Relaxed structures from a DFT study of SiMe3(OMe) adsorbed on bare α-MoO3(010)

They can include metastable forms and reference structures, such as a clean host or a free molecule. Learned potentials proposed many of the starting structures, and made any amorphous part.

A slab (C4H12Mo18O55Si), relaxed in r2SCAN+rVV10 with the first 27 atoms held:
90
Lattice="11.0355 0 0 0 11.7096 0 0 0 27" pbc="T T F"
O 2.753 3.767 5
O 6.432 3.767 5
O 10.111 3.767 5
O 2.753 7.671 5
O 6.432 7.671 5
O 10.111 7.671 5
O 2.753 11.574 5
O 6.432 11.574 5
O 10.111 11.574 5
Mo 2.754 3.602 6.657
Mo 6.432 3.602 6.657
Mo 10.111 3.602 6.657
Mo 2.754 7.505 6.657
Mo 6.432 7.505 6.657
Mo 10.111 7.505 6.657
Mo 2.754 11.409 6.657
Mo 6.432 11.409 6.657
Mo 10.111 11.409 6.657
O 2.754 1.868 6.876
O 6.432 1.868 6.876
O 10.111 1.868 6.876
O 2.754 5.771 6.876
O 6.432 5.771 6.876
O 10.111 5.771 6.876
O 2.754 9.674 6.876
O 6.432 9.674 6.876
O 10.111 9.674 6.876
O 0.915 3.899 7.193
O 4.592 3.899 7.193
O 8.271 3.901 7.192
O 0.916 7.804 7.196
O 4.592 7.805 7.196
O 8.272 7.802 7.191
O 0.92 11.706 7.202
O 4.588 11.704 7.2
O 8.272 11.707 7.182
O 2.752 3.896 9.037
O 6.434 3.897 9.029
O 10.109 3.9 9.025
O 2.754 7.802 9.036
O 6.434 7.8 9.022
O 10.109 7.8 9.025
O 6.44 11.706 9.003
O 10.104 11.705 9
O 2.754 11.704 9.089
O 0.911 2.033 9.349
O 4.595 2.032 9.344
O 8.273 2.03 9.339
O 0.915 5.928 9.325
O 4.593 5.923 9.322
O 8.271 5.93 9.342
O 8.272 9.832 9.333
O 0.912 9.83 9.36
O 4.597 9.83 9.374
Mo 0.903 0.297 9.569
Mo 4.607 0.297 9.577
Mo 8.273 0.294 9.553
Mo 0.912 4.196 9.565
Mo 4.594 4.192 9.566
Mo 8.271 4.195 9.565
Mo 0.912 8.094 9.566
Mo 4.596 8.092 9.566
Mo 8.271 8.099 9.561
O 0.789 0.132 11.222
O 4.73 0.146 11.228
O 8.278 0.121 11.211
O 8.275 4.032 11.224
O 0.896 4.054 11.226
O 4.603 4.051 11.227
O 0.898 7.909 11.223
O 4.617 7.889 11.22
O 8.27 7.94 11.221
H 2.456 10.065 12.082
H 2.92 3.14 12.942
H 4.019 9.964 12.905
O 2.756 1.114 13.149
C 2.941 10.018 13.06
H 2.624 9.087 13.537
C 2.459 2.418 13.616
H 1.378 2.597 13.63
H 0.025 11.379 13.768
Si 2.484 11.491 14.101
H 2.857 2.59 14.623
C 0.695 11.43 14.629
H 0.419 0.599 15.217
H 0.507 10.552 15.252
H 4.626 11.673 15.333
C 3.576 11.57 15.614
H 3.478 10.657 16.207
H 3.319 0.697 16.268

A slab (C4H12Mo18O55Si), relaxed in r2SCAN+rVV10 with the first 27 atoms held:
90
Lattice="11.0355 0 0 0 11.7096 0 0 0 27" pbc="T T F"
O 2.753 3.767 5
O 6.432 3.767 5
O 10.111 3.767 5
O 2.753 7.671 5
O 6.432 7.671 5
O 10.111 7.671 5
O 2.753 11.574 5
O 6.432 11.574 5
O 10.111 11.574 5
Mo 2.754 3.602 6.657
Mo 6.432 3.602 6.657
Mo 10.111 3.602 6.657
Mo 2.754 7.505 6.657
Mo 6.432 7.505 6.657
Mo 10.111 7.505 6.657
Mo 2.754 11.409 6.657
Mo 6.432 11.409 6.657
Mo 10.111 11.409 6.657
O 2.754 1.868 6.876
O 6.432 1.868 6.876
O 10.111 1.868 6.876
O 2.754 5.771 6.876
O 6.432 5.771 6.876
O 10.111 5.771 6.876
O 2.754 9.674 6.876
O 6.432 9.674 6.876
O 10.111 9.674 6.876
O 0.914 0.001 7.2
O 4.592 -0.001 7.193
O 0.915 3.892 7.194
O 4.593 3.897 7.195
O 8.272 3.898 7.196
O 0.915 7.805 7.187
O 4.594 7.804 7.191
O 8.271 7.803 7.192
O 8.273 11.708 7.194
O 2.756 -0.001 9.028
O 2.755 3.895 9.043
O 6.432 3.897 9.028
O 10.11 3.896 9.043
O 2.757 7.798 9.023
O 6.433 7.799 9.028
O 10.108 7.797 9.023
O 6.431 11.706 9.017
O 10.11 11.708 9.034
O 0.917 5.935 9.291
O 4.593 5.931 9.329
O 8.271 5.93 9.335
O 0.915 9.822 9.316
O 4.593 9.831 9.332
O 8.271 9.831 9.332
O 0.912 2.031 9.421
O 4.596 2.028 9.368
O 8.27 2.027 9.362
Mo 0.917 0.285 9.575
Mo 4.594 0.289 9.565
Mo 8.27 0.289 9.564
Mo 0.916 4.207 9.573
Mo 4.594 4.199 9.57
Mo 8.27 4.197 9.57
Mo 0.915 8.092 9.552
Mo 4.593 8.097 9.56
Mo 8.272 8.097 9.56
O 0.92 0.034 11.218
O 4.613 0.097 11.22
O 8.241 0.102 11.22
O 0.906 4.132 11.236
O 4.614 4.061 11.231
O 8.254 4.051 11.23
O 0.913 7.927 11.212
O 4.591 7.935 11.219
O 8.275 7.936 11.22
H 10.333 2.35 12.101
H 4.097 1.935 12.855
H 10.194 0.83 12.994
C 10.291 1.911 13.101
O 2.076 2.079 13.12
C 3.39 2.22 13.633
H 9.383 2.283 13.581
H 0.642 4.817 13.789
H 3.599 3.255 13.923
Si 0.763 2.354 14.1
H 3.555 1.569 14.499
C 0.722 4.14 14.641
H 1.62 4.411 15.202
H 0.99 0.209 15.324
H 10.901 4.322 15.295
C 0.867 1.257 15.608
H 10.986 1.334 16.199
H 1.697 1.528 16.264

A slab (C4H12Mo18O55Si), relaxed in r2SCAN+rVV10 with the first 27 atoms held:
90
Lattice="11.0355 0 0 0 11.7096 0 0 0 27" pbc="T T F"
O 2.753 3.767 5
O 6.432 3.767 5
O 10.111 3.767 5
O 2.753 7.671 5
O 6.432 7.671 5
O 10.111 7.671 5
O 2.753 11.574 5
O 6.432 11.574 5
O 10.111 11.574 5
Mo 2.754 3.602 6.657
Mo 6.432 3.602 6.657
Mo 10.111 3.602 6.657
Mo 2.754 7.505 6.657
Mo 6.432 7.505 6.657
Mo 10.111 7.505 6.657
Mo 2.754 11.409 6.657
Mo 6.432 11.409 6.657
Mo 10.111 11.409 6.657
O 2.754 1.868 6.876
O 6.432 1.868 6.876
O 10.111 1.868 6.876
O 2.754 5.771 6.876
O 6.432 5.771 6.876
O 10.111 5.771 6.876
O 2.754 9.674 6.876
O 6.432 9.674 6.876
O 10.111 9.674 6.876
O 0.914 0.002 7.2
O 0.915 3.892 7.193
O 4.592 3.898 7.196
O 8.272 3.897 7.195
O 0.915 7.805 7.187
O 4.594 7.804 7.192
O 8.271 7.803 7.192
O 4.593 11.708 7.193
O 8.272 11.708 7.194
O 6.434 3.896 9.023
O 10.11 3.895 9.042
O 2.757 7.797 9.024
O 6.432 7.8 9.028
O 10.108 7.797 9.024
O 2.755 11.708 9.024
O 6.431 11.704 9.023
O 10.109 11.707 9.029
O 2.755 3.896 9.052
O 0.914 5.935 9.298
O 4.594 5.931 9.332
O 8.271 5.93 9.335
O 0.914 9.821 9.311
O 4.592 9.831 9.334
O 8.272 9.831 9.331
O 0.918 2.03 9.418
O 4.595 2.026 9.363
O 8.269 2.025 9.364
Mo 0.913 0.284 9.565
Mo 4.593 0.288 9.565
Mo 8.27 0.287 9.565
Mo 0.913 4.207 9.582
Mo 4.598 4.198 9.57
Mo 8.271 4.197 9.568
Mo 0.915 8.091 9.554
Mo 4.593 8.096 9.561
Mo 8.272 8.097 9.561
O 0.929 0.034 11.211
O 4.6 0.104 11.222
O 8.253 0.098 11.221
O 8.251 4.049 11.228
O 0.906 4.131 11.242
O 4.636 4.055 11.229
O 0.916 7.937 11.214
O 4.59 7.935 11.22
O 8.273 7.938 11.22
H 2.567 1.875 12.086
H 8.831 2.191 12.911
C 2.622 2.256 13.108
H 2.691 3.343 13.057
O 10.852 2.017 13.152
H 3.55 1.881 13.547
C 9.541 1.835 13.657
H 1.348 10.992 13.688
H 9.331 0.778 13.855
Si 1.143 1.726 14.107
H 9.381 2.406 14.579
C 1.238 11.628 14.567
H 0.344 11.304 15.106
H 2.094 11.446 15.222
H 0.872 3.802 15.438
C 1.032 2.746 15.668
H 1.961 2.669 16.239
H 0.223 2.416 16.323

A slab (C4H12Mo18O55Si), relaxed in r2SCAN+rVV10 with the first 27 atoms held:
90
Lattice="11.0355 0 0 0 11.7096 0 0 0 27" pbc="T T F"
O 2.753 3.767 5
O 6.432 3.767 5
O 10.111 3.767 5
O 2.753 7.671 5
O 6.432 7.671 5
O 10.111 7.671 5
O 2.753 11.574 5
O 6.432 11.574 5
O 10.111 11.574 5
Mo 2.754 3.602 6.657
Mo 6.432 3.602 6.657
Mo 10.111 3.602 6.657
Mo 2.754 7.505 6.657
Mo 6.432 7.505 6.657
Mo 10.111 7.505 6.657
Mo 2.754 11.409 6.657
Mo 6.432 11.409 6.657
Mo 10.111 11.409 6.657
O 2.754 1.868 6.876
O 6.432 1.868 6.876
O 10.111 1.868 6.876
O 2.754 5.771 6.876
O 6.432 5.771 6.876
O 10.111 5.771 6.876
O 2.754 9.674 6.876
O 6.432 9.674 6.876
O 10.111 9.674 6.876
O 0.915 0.001 7.2
O 0.916 3.894 7.197
O 4.591 3.898 7.195
O 8.272 3.899 7.192
O 0.915 7.803 7.189
O 4.593 7.804 7.192
O 8.271 7.803 7.192
O 4.593 11.708 7.194
O 8.272 11.707 7.193
O 6.434 3.896 9.021
O 10.11 3.896 9.031
O 2.755 7.799 9.026
O 6.433 7.801 9.029
O 10.109 7.799 9.027
O 2.755 11.707 9.027
O 6.432 11.705 9.028
O 10.109 11.705 9.027
O 2.753 3.895 9.053
O 8.272 2.026 9.347
O 0.915 5.936 9.318
O 4.592 5.931 9.331
O 8.272 5.931 9.34
O 0.914 9.826 9.312
O 4.593 9.832 9.338
O 8.271 9.834 9.34
O 0.913 2.023 9.4
O 4.594 2.027 9.362
Mo 0.914 0.28 9.562
Mo 4.594 0.29 9.569
Mo 8.271 0.291 9.566
Mo 0.911 4.206 9.573
Mo 4.598 4.198 9.571
Mo 8.27 4.197 9.565
Mo 0.915 8.095 9.558
Mo 4.593 8.097 9.563
Mo 8.271 8.098 9.565
O 0.917 0.051 11.213
O 4.599 0.109 11.226
O 8.265 0.124 11.224
O 8.257 4.036 11.223
O 0.879 4.09 11.234
O 4.642 4.058 11.23
O 0.916 7.947 11.217
O 4.591 7.933 11.221
O 8.272 7.937 11.223
H 2.352 1.927 12.187
H 10.451 2.148 12.152
H 2.779 3.382 13.093
H 10.079 0.775 13.22
C 10.125 1.868 13.164
C 2.673 2.299 13.163
H 9.121 2.266 13.316
H 3.66 1.875 13.368
H 1.175 11.18 13.785
O 10.978 2.413 14.142
Si 1.452 1.842 14.506
C 1.41 11.697 14.717
H 2.385 11.333 15.053
H 0.671 11.401 15.465
H 1.868 3.777 15.974
C 1.913 2.693 16.091
H 2.927 2.431 16.401
H 1.232 2.416 16.898

A slab (C4H12Mo18O55Si), relaxed in r2SCAN+rVV10 with the first 27 atoms held:
90
Lattice="11.0355 0 0 0 11.7096 0 0 0 27" pbc="T T F"
O 2.753 3.767 5
O 6.432 3.767 5
O 10.111 3.767 5
O 2.753 7.671 5
O 6.432 7.671 5
O 10.111 7.671 5
O 2.753 11.574 5
O 6.432 11.574 5
O 10.111 11.574 5
Mo 2.754 3.602 6.657
Mo 6.432 3.602 6.657
Mo 10.111 3.602 6.657
Mo 2.754 7.505 6.657
Mo 6.432 7.505 6.657
Mo 10.111 7.505 6.657
Mo 2.754 11.409 6.657
Mo 6.432 11.409 6.657
Mo 10.111 11.409 6.657
O 2.754 1.868 6.876
O 6.432 1.868 6.876
O 10.111 1.868 6.876
O 2.754 5.771 6.876
O 6.432 5.771 6.876
O 10.111 5.771 6.876
O 2.754 9.674 6.876
O 6.432 9.674 6.876
O 10.111 9.674 6.876
O 0.915 3.889 7.207
O 4.59 3.888 7.192
O 8.273 3.888 7.188
O 0.914 7.807 7.197
O 4.591 7.793 7.192
O 8.273 7.794 7.192
O 4.586 11.694 7.179
O 8.279 11.693 7.175
O 0.916 0.004 7.272
O 6.434 0.029 9.038
O 2.725 3.917 9.005
O 6.431 3.925 9.046
O 10.137 3.916 8.998
O 6.431 7.83 9.05
O 2.731 7.851 9.017
O 10.133 7.851 9.019
O 2.74 11.698 8.967
O 10.128 11.697 8.967
Mo 0.916 0.224 9.406
O 0.915 1.962 9.39
O 4.568 1.988 9.372
O 8.297 1.991 9.365
O 0.913 5.942 9.408
O 4.57 5.892 9.4
O 8.294 5.89 9.395
O 4.582 9.811 9.355
O 8.283 9.812 9.363
Mo 0.911 4.187 9.549
O 0.916 9.859 9.461
Mo 4.599 0.192 9.567
Mo 8.272 0.196 9.573
Mo 4.589 4.101 9.59
Mo 8.274 4.1 9.588
Mo 4.588 8.017 9.589
Mo 8.273 8.018 9.589
Mo 0.914 8.059 9.589
O 4.556 0.059 11.243
O 8.322 0.075 11.246
O 0.901 3.941 11.217
O 0.927 0.146 11.296
O 4.56 3.961 11.256
O 8.306 3.961 11.254
O 0.92 7.91 11.266
O 4.545 7.942 11.262
O 8.306 7.929 11.26
H 2.279 9.649 12.233
H 10.865 9.664 12.587
H 3.41 1.326 12.737
Si 1.009 0.709 12.803
H 2.327 2.705 12.871
H 10.362 2.389 13.027
H 9.59 0.814 13.085
C 2.501 1.683 13.22
C 2.454 10.084 13.214
H 3.267 10.802 13.187
C 10.458 1.375 13.429
C 0.061 9.931 13.616
O 1.238 10.817 13.631
H 2.623 9.313 13.96
H 10.287 10.479 14.085
H 0.327 9.048 14.189
H 2.655 1.721 14.301
H 10.447 1.451 14.519
